Relaxed crystal structures

Cu8PdB8C31N32 (P1), relaxed in r2SCAN:
{"group": "P1", "cell": {"a": 10.772, "b": 10.79, "c": 10.75, "alpha": 90.52, "beta": 90.06, "gamma": 90.34}, "sites": [["Cu", "1a", 0, 0, 0], ["Cu", "1a", -0.0249, -0.0162, 0.5014], ["Cu", "1a", -0.025, 0.4857, -0.008], ["Cu", "1a", -0.0287, 0.4798, 0.4876], ["Cu", "1a", 0.47, -0.0117, 0.0063], ["Cu", "1a", 0.4893, -0.0188, 0.4949], ["Cu", "1a", 0.4794, 0.497, -0.0153], ["Cu", "1a", 0.4798, 0.485, 0.4963], ["B", "1a", 0.2624, 0.2606, 0.2676], ["B", "1a", 0.2307, 0.2362, 0.7476], ["B", "1a", 0.2226, 0.73, 0.2531], ["B", "1a", 0.2248, 0.7361, 0.7332], ["B", "1a", 0.7336, 0.236, 0.249], ["B", "1a", 0.7329, 0.2347, 0.7512], ["B", "1a", 0.7391, 0.7403, 0.236], ["B", "1a", 0.722, 0.7397, 0.7532], ["Pd", "1a", 0.2531, 0.073, 0.2014], ["C", "1a", 0.1514, 0.322, 0.333], ["C", "1a", 0.3285, 0.34, 0.169], ["C", "1a", 0.3469, 0.1799, 0.3491], ["C", "1a", 0.1458, 0.1499, 0.6626], ["C", "1a", 0.1446, 0.3221, 0.8301], ["C", "1a", 0.3164, 0.3196, 0.6623], ["C", "1a", 0.3141, 0.1524, 0.8337], ["C", "1a", 0.1396, 0.647, 0.1638], ["C", "1a", 0.1364, 0.811, 0.3406], ["C", "1a", 0.3044, 0.8212, 0.171], ["C", "1a", 0.3106, 0.646, 0.3339], ["C", "1a", 0.14, 0.6487, 0.6494], ["C", "1a", 0.1404, 0.822, 0.8182], ["C", "1a", 0.3103, 0.8202, 0.6483], ["C", "1a", 0.3109, 0.6544, 0.8188], ["C", "1a", 0.645, 0.1507, 0.1666], ["C", "1a", 0.6505, 0.3224, 0.3343], ["C", "1a", 0.8163, 0.3191, 0.1609], ["C", "1a", 0.8177, 0.1509, 0.3333], ["C", "1a", 0.6496, 0.1446, 0.6687], ["C", "1a", 0.6464, 0.3216, 0.8322], ["C", "1a", 0.814, 0.3186, 0.6623], ["C", "1a", 0.8209, 0.1557, 0.8378], ["C", "1a", 0.652, 0.6604, 0.1474], ["C", "1a", 0.6553, 0.8223, 0.3247], ["C", "1a", 0.8266, 0.8275, 0.156], ["C", "1a", 0.8191, 0.6509, 0.3194], ["C", "1a", 0.6383, 0.655, 0.6658], ["C", "1a", 0.6361, 0.8216, 0.8405], ["C", "1a", 0.8062, 0.8263, 0.6698], ["C", "1a", 0.808, 0.6541, 0.8349], ["N", "1a", 0.1198, 0.0775, 0.0912], ["N", "1a", 0.0732, 0.3733, 0.3856], ["N", "1a", 0.3797, 0.3987, 0.0954], ["N", "1a", 0.4, 0.0947, 0.3898], ["N", "1a", 0.0831, 0.0872, 0.6017], ["N", "1a", 0.0803, 0.3848, 0.8883], ["N", "1a", 0.3781, 0.3804, 0.5998], ["N", "1a", 0.3742, 0.0904, 0.8959], ["N", "1a", 0.0782, 0.5879, 0.0983], ["N", "1a", 0.0741, 0.8723, 0.4025], ["N", "1a", 0.3636, 0.8873, 0.1103], ["N", "1a", 0.3746, 0.585, 0.3933], ["N", "1a", 0.0786, 0.5845, 0.5887], ["N", "1a", 0.0803, 0.8847, 0.8806], ["N", "1a", 0.3749, 0.8807, 0.5884], ["N", "1a", 0.375, 0.5957, 0.8804], ["N", "1a", 0.5796, 0.0892, 0.1075], ["N", "1a", 0.588, 0.3846, 0.3951], ["N", "1a", 0.8741, 0.3808, 0.0957], ["N", "1a", 0.8765, 0.0874, 0.3952], ["N", "1a", 0.5892, 0.0807, 0.6067], ["N", "1a", 0.5829, 0.3873, 0.8879], ["N", "1a", 0.8709, 0.3806, 0.5965], ["N", "1a", 0.8856, 0.0977, 0.8993], ["N", "1a", 0.5869, 0.6019, 0.0849], ["N", "1a", 0.5935, 0.8797, 0.3907], ["N", "1a", 0.8893, 0.8916, 0.0978], ["N", "1a", 0.8741, 0.5855, 0.3829], ["N", "1a", 0.5787, 0.5924, 0.6018], ["N", "1a", 0.5732, 0.8807, 0.9038], ["N", "1a", 0.8683, 0.8875, 0.6081], ["N", "1a", 0.871, 0.5907, 0.8928]]}

Cu8Os(BC2N2)(BC4N4)7(CN)N (P1), relaxed in r2SCAN:
{"group": "P1", "cell": {"a": 10.748, "b": 10.652, "c": 10.964, "alpha": 91.36, "beta": 88.97, "gamma": 90.24}, "sites": [["Cu", "1a", 0, 0, 0], ["Cu", "1a", -0.021, -0.0312, 0.4991], ["Cu", "1a", -0.0281, 0.4708, -0.0015], ["Cu", "1a", -0.0201, 0.4759, 0.4915], ["Cu", "1a", 0.4554, -0.0178, 0.0217], ["Cu", "1a", 0.509, -0.028, 0.5168], ["Cu", "1a", 0.4856, 0.5128, -0.0053], ["Cu", "1a", 0.4876, 0.4768, 0.5161], ["B", "1a", 0.224, 0.1769, 0.3069], ["B", "1a", 0.2314, 0.2185, 0.7504], ["B", "1a", 0.2317, 0.7003, 0.2594], ["B", "1a", 0.2281, 0.7316, 0.7394], ["B", "1a", 0.7321, 0.2207, 0.2582], ["B", "1a", 0.7405, 0.2424, 0.7617], ["B", "1a", 0.7548, 0.7377, 0.2445], ["B", "1a", 0.7291, 0.7364, 0.7666], ["Os", "1a", 0.2604, 0.1293, 0.1342], ["C", "1a", 0.1293, 0.2644, 0.3657], ["C", "1a", 0.349, 0.2867, 0.0972], ["C", "1a", 0.3378, 0.1374, 0.375], ["C", "1a", 0.1484, 0.1341, 0.6628], ["C", "1a", 0.1429, 0.3053, 0.833], ["C", "1a", 0.322, 0.3043, 0.673], ["C", "1a", 0.3099, 0.1308, 0.8356], ["C", "1a", 0.1457, 0.6169, 0.1738], ["C", "1a", 0.1461, 0.7913, 0.3412], ["C", "1a", 0.3184, 0.7833, 0.1748], ["C", "1a", 0.3154, 0.6195, 0.345], ["C", "1a", 0.1469, 0.6426, 0.6548], ["C", "1a", 0.1417, 0.8207, 0.8219], ["C", "1a", 0.3178, 0.8145, 0.6579], ["C", "1a", 0.3126, 0.6545, 0.827], ["C", "1a", 0.6368, 0.1377, 0.1809], ["C", "1a", 0.6545, 0.3107, 0.3477], ["C", "1a", 0.8132, 0.3031, 0.1675], ["C", "1a", 0.8173, 0.1332, 0.3367], ["C", "1a", 0.6602, 0.1451, 0.6859], ["C", "1a", 0.6545, 0.3348, 0.8389], ["C", "1a", 0.8206, 0.3244, 0.6715], ["C", "1a", 0.8254, 0.1636, 0.8474], ["C", "1a", 0.6636, 0.6618, 0.1581], ["C", "1a", 0.6729, 0.8182, 0.3384], ["C", "1a", 0.8413, 0.8282, 0.1666], ["C", "1a", 0.8351, 0.6451, 0.3214], ["C", "1a", 0.6436, 0.6505, 0.6826], ["C", "1a", 0.6431, 0.8238, 0.8524], ["C", "1a", 0.8147, 0.8184, 0.6796], ["C", "1a", 0.8132, 0.6501, 0.8477], ["N", "1a", 0.1205, 0.101, 0.0741], ["N", "1a", 0.0671, 0.3444, 0.4055], ["N", "1a", 0.3886, 0.3858, 0.0742], ["N", "1a", 0.4205, 0.0926, 0.4251], ["N", "1a", 0.086, 0.0738, 0.5999], ["N", "1a", 0.0766, 0.369, 0.8902], ["N", "1a", 0.3862, 0.3687, 0.6167], ["N", "1a", 0.3632, 0.0707, 0.9034], ["N", "1a", 0.0806, 0.5637, 0.108], ["N", "1a", 0.083, 0.8569, 0.3999], ["N", "1a", 0.3757, 0.8491, 0.1135], ["N", "1a", 0.3791, 0.5669, 0.4099], ["N", "1a", 0.0882, 0.5797, 0.5909], ["N", "1a", 0.0834, 0.8861, 0.8853], ["N", "1a", 0.3879, 0.8731, 0.6022], ["N", "1a", 0.3786, 0.6053, 0.8923], ["N", "1a", 0.5657, 0.0808, 0.1245], ["N", "1a", 0.597, 0.3752, 0.4128], ["N", "1a", 0.8687, 0.365, 0.1009], ["N", "1a", 0.8771, 0.0706, 0.3967], ["N", "1a", 0.6053, 0.071, 0.6305], ["N", "1a", 0.5938, 0.4075, 0.8915], ["N", "1a", 0.8737, 0.3883, 0.6051], ["N", "1a", 0.8839, 0.1005, 0.9078], ["N", "1a", 0.5928, 0.6089, 0.0979], ["N", "1a", 0.612, 0.8731, 0.4086], ["N", "1a", 0.9015, 0.8957, 0.1097], ["N", "1a", 0.8893, 0.5798, 0.3836], ["N", "1a", 0.5835, 0.5886, 0.619], ["N", "1a", 0.5786, 0.8846, 0.9144], ["N", "1a", 0.8758, 0.8739, 0.6119], ["N", "1a", 0.8735, 0.5854, 0.9051]]}

AgCu8B8C31N32 (Cm), relaxed in r2SCAN:
{"group": "Cm", "cell": {"a": 15.32, "b": 15.208, "c": 10.86, "beta": 90.37}, "sites": [["Ag", "2a", 0, 0, 0], ["Cu", "2a", 0.2282, 0, 0.3844], ["Cu", "2a", 0.2299, 0, 0.8804], ["Cu", "2a", 0.724, 0, 0.3797], ["Cu", "2a", 0.7237, 0, 0.8776], ["Cu", "4b", 0.4741, 0.2524, 0.8821], ["Cu", "4b", 0.4872, 0.2437, 0.3873], ["B", "2a", 0.4783, 0, 0.6342], ["B", "2a", 0.4793, 0, 0.1292], ["B", "2a", 0.9291, 0, 0.1849], ["B", "2a", 0.9763, 0, 0.6257], ["B", "4b", 0.2252, 0.2486, 0.1304], ["B", "4b", 0.2379, 0.2502, 0.6301], ["C", "2a", 0.0617, 0, 0.544], ["C", "2a", 0.3935, 0, 0.0476], ["C", "2a", 0.3935, 0, 0.5493], ["C", "2a", 0.5602, 0, 0.0395], ["C", "2a", 0.5624, 0, 0.5495], ["C", "2a", 0.863, 0, 0.0803], ["C", "2a", 0.8914, 0, 0.5411], ["C", "4b", 0.1402, 0.2468, 0.0459], ["C", "4b", 0.1534, 0.2504, 0.546], ["C", "4b", 0.2235, 0.334, 0.2148], ["C", "4b", 0.2271, 0.1641, 0.216], ["C", "4b", 0.2351, 0.335, 0.7142], ["C", "4b", 0.2407, 0.1651, 0.7134], ["C", "4b", 0.3097, 0.2504, 0.0462], ["C", "4b", 0.3227, 0.2493, 0.5482], ["C", "4b", 0.4549, 0.4139, 0.2452], ["C", "4b", 0.4751, 0.4149, 0.7107], ["C", "4b", 0.4781, 0.0852, 0.7188], ["C", "4b", 0.4821, 0.0839, 0.2148], ["N", "2a", 0.1202, 0, 0.9338], ["N", "2a", 0.1243, 0, 0.4855], ["N", "2a", 0.3319, 0, 0.4877], ["N", "2a", 0.3331, 0, 0.9841], ["N", "2a", 0.6179, 0, 0.972], ["N", "2a", 0.6228, 0, 0.4867], ["N", "2a", 0.8154, 0, 0.9953], ["N", "2a", 0.8288, 0, 0.4814], ["N", "4b", 0.0783, 0.246, 0.9849], ["N", "4b", 0.0911, 0.2532, 0.4861], ["N", "4b", 0.2226, 0.3957, 0.2766], ["N", "4b", 0.2284, 0.1034, 0.2796], ["N", "4b", 0.2299, 0.3969, 0.7747], ["N", "4b", 0.2465, 0.1024, 0.7724], ["N", "4b", 0.3709, 0.2516, 0.985], ["N", "4b", 0.3853, 0.2444, 0.4905], ["N", "4b", 0.4732, 0.3538, 0.7735], ["N", "4b", 0.4758, 0.3486, 0.2915], ["N", "4b", 0.477, 0.1469, 0.7806], ["N", "4b", 0.4846, 0.1432, 0.2807]]}

AgCu8B8C31N32 (Cm), relaxed in r2SCANh:
{"group": "Cm", "cell": {"a": 15.346, "b": 15.232, "c": 10.883, "beta": 90.44}, "sites": [["Ag", "2a", 0, 0, 0], ["Cu", "2a", 0.228, 0, 0.3829], ["Cu", "2a", 0.2302, 0, 0.8778], ["Cu", "2a", 0.724, 0, 0.379], ["Cu", "2a", 0.7249, 0, 0.8755], ["Cu", "4b", 0.4741, 0.2523, 0.881], ["Cu", "4b", 0.4882, 0.243, 0.3851], ["B", "2a", 0.4783, 0, 0.6328], ["B", "2a", 0.48, 0, 0.1259], ["B", "2a", 0.9282, 0, 0.1854], ["B", "2a", 0.9766, 0, 0.6248], ["B", "4b", 0.2254, 0.2488, 0.1292], ["B", "4b", 0.239, 0.2504, 0.6278], ["C", "2a", 0.0617, 0, 0.5429], ["C", "2a", 0.3944, 0, 0.0445], ["C", "2a", 0.3937, 0, 0.548], ["C", "2a", 0.5608, 0, 0.0367], ["C", "2a", 0.5622, 0, 0.5485], ["C", "2a", 0.8631, 0, 0.0801], ["C", "2a", 0.8918, 0, 0.5405], ["C", "4b", 0.1405, 0.2471, 0.0449], ["C", "4b", 0.1548, 0.251, 0.5435], ["C", "4b", 0.2239, 0.3339, 0.2135], ["C", "4b", 0.2272, 0.1644, 0.2145], ["C", "4b", 0.2366, 0.3349, 0.7118], ["C", "4b", 0.2412, 0.1653, 0.7106], ["C", "4b", 0.3096, 0.2505, 0.0452], ["C", "4b", 0.3237, 0.249, 0.5463], ["C", "4b", 0.4545, 0.414, 0.2451], ["C", "4b", 0.4755, 0.4152, 0.7096], ["C", "4b", 0.478, 0.085, 0.7172], ["C", "4b", 0.4828, 0.0837, 0.2113], ["N", "2a", 0.1211, 0, 0.9347], ["N", "2a", 0.1237, 0, 0.4845], ["N", "2a", 0.3325, 0, 0.4866], ["N", "2a", 0.3342, 0, 0.9815], ["N", "2a", 0.6183, 0, 0.9699], ["N", "2a", 0.6223, 0, 0.4862], ["N", "2a", 0.8161, 0, 0.9952], ["N", "2a", 0.8296, 0, 0.4811], ["N", "4b", 0.0789, 0.2463, 0.9844], ["N", "4b", 0.0929, 0.254, 0.4838], ["N", "4b", 0.2229, 0.3952, 0.275], ["N", "4b", 0.2284, 0.104, 0.2776], ["N", "4b", 0.2318, 0.3964, 0.7722], ["N", "4b", 0.2464, 0.1029, 0.769], ["N", "4b", 0.3704, 0.2517, 0.9843], ["N", "4b", 0.386, 0.2438, 0.4891], ["N", "4b", 0.4737, 0.3545, 0.7722], ["N", "4b", 0.4756, 0.3489, 0.2905], ["N", "4b", 0.4769, 0.1463, 0.7785], ["N", "4b", 0.4853, 0.1427, 0.2769]]}

Cu8Au(BC4N4)7(CN)4 (P-42m), relaxed in r2SCAN:
{"group": "P-42m", "cell": {"a": 11.101, "c": 10.263}, "sites": [["Cu", "4n", 0.2502, 0.2502, 0.2504], ["Cu", "4n", 0.2585, 0.2585, 0.7413], ["Au", "1a", 0, 0, 0], ["B", "1b", 0.5, 0.5, 0.5], ["B", "1c", 0, 0, 0.5], ["B", "1d", 0.5, 0.5, 0], ["B", "2e", 0.5, 0, 0], ["B", "2f", 0.5, 0, 0.5], ["C", "4n", 0.0834, 0.0834, 0.4122], ["C", "4n", 0.1237, 0.1237, 0.9595], ["C", "4n", 0.416, 0.416, 0.4138], ["C", "4n", 0.4202, 0.4202, 0.9076], ["C", "8o", 0.0831, 0.4158, 0.5863], ["C", "8o", 0.084, 0.4173, 0.0882], ["N", "4n", 0.1454, 0.1454, 0.3518], ["N", "4n", 0.1801, 0.1801, 0.887], ["N", "4n", 0.3527, 0.3527, 0.3567], ["N", "4n", 0.3658, 0.3658, 0.8326], ["N", "8o", 0.1452, 0.3517, 0.6438], ["N", "8o", 0.1471, 0.3566, 0.1487]]}

Cu8RhB8C31N32 (P1), relaxed in r2SCAN:
{"group": "P1", "cell": {"a": 10.905, "b": 10.889, "c": 10.503, "alpha": 90.39, "beta": 90.42, "gamma": 89.78}, "sites": [["Cu", "1a", 0, 0, 0], ["Cu", "1a", 0.004, 0.0117, 0.5011], ["Cu", "1a", -0.0191, 0.5268, 0.0005], ["Cu", "1a", -0.0027, 0.493, 0.4778], ["Cu", "1a", 0.4914, 0.0126, 0.0018], ["Cu", "1a", 0.4908, 0.007, 0.5012], ["Cu", "1a", 0.5089, 0.5183, -0.0212], ["Cu", "1a", 0.4934, 0.4959, 0.505], ["B", "1a", 0.2775, 0.2755, 0.2417], ["B", "1a", 0.235, 0.2704, 0.7647], ["B", "1a", 0.2513, 0.7549, 0.253], ["B", "1a", 0.2378, 0.7503, 0.7342], ["B", "1a", 0.7517, 0.2595, 0.248], ["B", "1a", 0.7547, 0.2544, 0.7415], ["B", "1a", 0.7449, 0.7607, 0.2509], ["B", "1a", 0.7363, 0.7706, 0.7385], ["Rh", "1a", 0.2447, 0.1656, 0.0692], ["C", "1a", 0.1702, 0.3427, 0.3077], ["C", "1a", 0.3611, 0.3594, 0.1632], ["C", "1a", 0.3459, 0.1828, 0.3279], ["C", "1a", 0.1591, 0.1782, 0.6776], ["C", "1a", 0.1444, 0.3661, 0.8285], ["C", "1a", 0.3316, 0.3405, 0.6804], ["C", "1a", 0.2981, 0.1934, 0.879], ["C", "1a", 0.1609, 0.6772, 0.1656], ["C", "1a", 0.1708, 0.843, 0.3399], ["C", "1a", 0.3386, 0.8357, 0.1674], ["C", "1a", 0.3309, 0.6646, 0.3381], ["C", "1a", 0.1591, 0.6631, 0.6447], ["C", "1a", 0.1496, 0.83, 0.8217], ["C", "1a", 0.3203, 0.8401, 0.6539], ["C", "1a", 0.3264, 0.6697, 0.8197], ["C", "1a", 0.6666, 0.1744, 0.1619], ["C", "1a", 0.6656, 0.3388, 0.3379], ["C", "1a", 0.8294, 0.3487, 0.1616], ["C", "1a", 0.8405, 0.176, 0.331], ["C", "1a", 0.6654, 0.1692, 0.6611], ["C", "1a", 0.6744, 0.3464, 0.8233], ["C", "1a", 0.8398, 0.3313, 0.6508], ["C", "1a", 0.837, 0.1709, 0.8316], ["C", "1a", 0.6633, 0.683, 0.1556], ["C", "1a", 0.6599, 0.8419, 0.339], ["C", "1a", 0.8297, 0.8464, 0.1685], ["C", "1a", 0.8278, 0.6709, 0.332], ["C", "1a", 0.6552, 0.6801, 0.6551], ["C", "1a", 0.6495, 0.8572, 0.8199], ["C", "1a", 0.8242, 0.8512, 0.6536], ["C", "1a", 0.8179, 0.6912, 0.8324], ["N", "1a", 0.1149, 0.0858, 0.091], ["N", "1a", 0.0957, 0.3955, 0.3638], ["N", "1a", 0.4199, 0.4175, 0.0947], ["N", "1a", 0.3972, 0.1128, 0.3916], ["N", "1a", 0.1019, 0.1128, 0.6142], ["N", "1a", 0.0798, 0.4314, 0.8829], ["N", "1a", 0.3966, 0.3957, 0.6165], ["N", "1a", 0.37, 0.1205, 0.9226], ["N", "1a", 0.0925, 0.6215, 0.1044], ["N", "1a", 0.1093, 0.9062, 0.4008], ["N", "1a", 0.4003, 0.8967, 0.1059], ["N", "1a", 0.3886, 0.5978, 0.3989], ["N", "1a", 0.1021, 0.5974, 0.5816], ["N", "1a", 0.0867, 0.8897, 0.8845], ["N", "1a", 0.384, 0.9052, 0.5994], ["N", "1a", 0.3948, 0.6118, 0.8785], ["N", "1a", 0.6021, 0.1131, 0.1019], ["N", "1a", 0.6007, 0.3961, 0.401], ["N", "1a", 0.8851, 0.4153, 0.1001], ["N", "1a", 0.9038, 0.1147, 0.3919], ["N", "1a", 0.5982, 0.1074, 0.6051], ["N", "1a", 0.6136, 0.4144, 0.8791], ["N", "1a", 0.9008, 0.39, 0.5862], ["N", "1a", 0.8964, 0.1085, 0.8951], ["N", "1a", 0.6059, 0.6266, 0.0839], ["N", "1a", 0.5962, 0.9017, 0.4009], ["N", "1a", 0.89, 0.9059, 0.1045], ["N", "1a", 0.8892, 0.6032, 0.3875], ["N", "1a", 0.5953, 0.6107, 0.5998], ["N", "1a", 0.5871, 0.9184, 0.8817], ["N", "1a", 0.8916, 0.9101, 0.5963], ["N", "1a", 0.8772, 0.6326, 0.9001]]}

Cu8Ir(BC2N2)(BC4N4)7(CN)N (P1), relaxed in r2SCAN:
{"group": "P1", "cell": {"a": 10.737, "b": 10.927, "c": 10.769, "alpha": 91.06, "beta": 89.94, "gamma": 88.93}, "sites": [["Cu", "1a", 0, 0, 0], ["Cu", "1a", -0.0188, -0.0028, 0.4809], ["Cu", "1a", -0.0131, 0.4962, -0.0213], ["Cu", "1a", -0.0131, 0.4887, 0.4847], ["Cu", "1a", 0.4696, 0.0126, -0.0107], ["Cu", "1a", 0.4936, -0.0074, 0.5115], ["Cu", "1a", 0.5137, 0.5262, -0.0251], ["Cu", "1a", 0.4916, 0.5085, 0.4835], ["B", "1a", 0.2353, 0.3053, 0.1904], ["B", "1a", 0.2399, 0.2526, 0.7152], ["B", "1a", 0.2372, 0.7468, 0.2276], ["B", "1a", 0.232, 0.7425, 0.7319], ["B", "1a", 0.7395, 0.2523, 0.2286], ["B", "1a", 0.7512, 0.2457, 0.7418], ["B", "1a", 0.751, 0.7584, 0.2471], ["B", "1a", 0.7374, 0.7568, 0.7383], ["Ir", "1a", 0.2601, 0.134, 0.1378], ["C", "1a", 0.1456, 0.3575, 0.2869], ["C", "1a", 0.3334, 0.3844, 0.1338], ["C", "1a", 0.3524, 0.0991, 0.2924], ["C", "1a", 0.1535, 0.1679, 0.6323], ["C", "1a", 0.1546, 0.3356, 0.8049], ["C", "1a", 0.3235, 0.3381, 0.6334], ["C", "1a", 0.3265, 0.1676, 0.7977], ["C", "1a", 0.153, 0.6605, 0.1441], ["C", "1a", 0.1499, 0.8315, 0.3133], ["C", "1a", 0.3184, 0.8301, 0.1405], ["C", "1a", 0.3255, 0.6672, 0.3135], ["C", "1a", 0.1527, 0.6545, 0.6465], ["C", "1a", 0.1412, 0.8218, 0.8185], ["C", "1a", 0.3149, 0.8304, 0.6534], ["C", "1a", 0.3254, 0.6658, 0.8146], ["C", "1a", 0.6486, 0.172, 0.1453], ["C", "1a", 0.6579, 0.341, 0.3157], ["C", "1a", 0.8251, 0.3323, 0.1426], ["C", "1a", 0.8214, 0.1644, 0.3129], ["C", "1a", 0.6615, 0.1607, 0.6644], ["C", "1a", 0.671, 0.3403, 0.8227], ["C", "1a", 0.8345, 0.3227, 0.6521], ["C", "1a", 0.8345, 0.1632, 0.8298], ["C", "1a", 0.6697, 0.6837, 0.1512], ["C", "1a", 0.6652, 0.8359, 0.3391], ["C", "1a", 0.8354, 0.8448, 0.1679], ["C", "1a", 0.8316, 0.667, 0.3272], ["C", "1a", 0.6521, 0.6732, 0.6529], ["C", "1a", 0.6516, 0.8424, 0.8254], ["C", "1a", 0.8216, 0.8393, 0.6534], ["C", "1a", 0.8228, 0.6701, 0.8209], ["N", "1a", 0.126, 0.0881, 0.0641], ["N", "1a", 0.0819, 0.3961, 0.3657], ["N", "1a", 0.4119, 0.4364, 0.0843], ["N", "1a", 0.3984, 0.0746, 0.3868], ["N", "1a", 0.0887, 0.1039, 0.5772], ["N", "1a", 0.0923, 0.3955, 0.8698], ["N", "1a", 0.3859, 0.4025, 0.5784], ["N", "1a", 0.3851, 0.1063, 0.862], ["N", "1a", 0.0908, 0.5986, 0.0836], ["N", "1a", 0.0854, 0.8906, 0.3768], ["N", "1a", 0.3747, 0.8948, 0.0791], ["N", "1a", 0.3883, 0.61, 0.378], ["N", "1a", 0.0929, 0.5898, 0.5867], ["N", "1a", 0.0762, 0.8804, 0.8817], ["N", "1a", 0.3828, 0.8932, 0.6031], ["N", "1a", 0.3995, 0.615, 0.8724], ["N", "1a", 0.581, 0.1134, 0.0874], ["N", "1a", 0.5986, 0.4053, 0.379], ["N", "1a", 0.8852, 0.3928, 0.0806], ["N", "1a", 0.878, 0.1, 0.376], ["N", "1a", 0.5951, 0.098, 0.6097], ["N", "1a", 0.6136, 0.4125, 0.8784], ["N", "1a", 0.8909, 0.3845, 0.5882], ["N", "1a", 0.8919, 0.1011, 0.8942], ["N", "1a", 0.6137, 0.6306, 0.0775], ["N", "1a", 0.604, 0.8892, 0.4103], ["N", "1a", 0.8924, 0.9053, 0.1034], ["N", "1a", 0.885, 0.5998, 0.3899], ["N", "1a", 0.5913, 0.6109, 0.5912], ["N", "1a", 0.5889, 0.9044, 0.8876], ["N", "1a", 0.8817, 0.899, 0.5905], ["N", "1a", 0.8835, 0.6048, 0.8793]]}
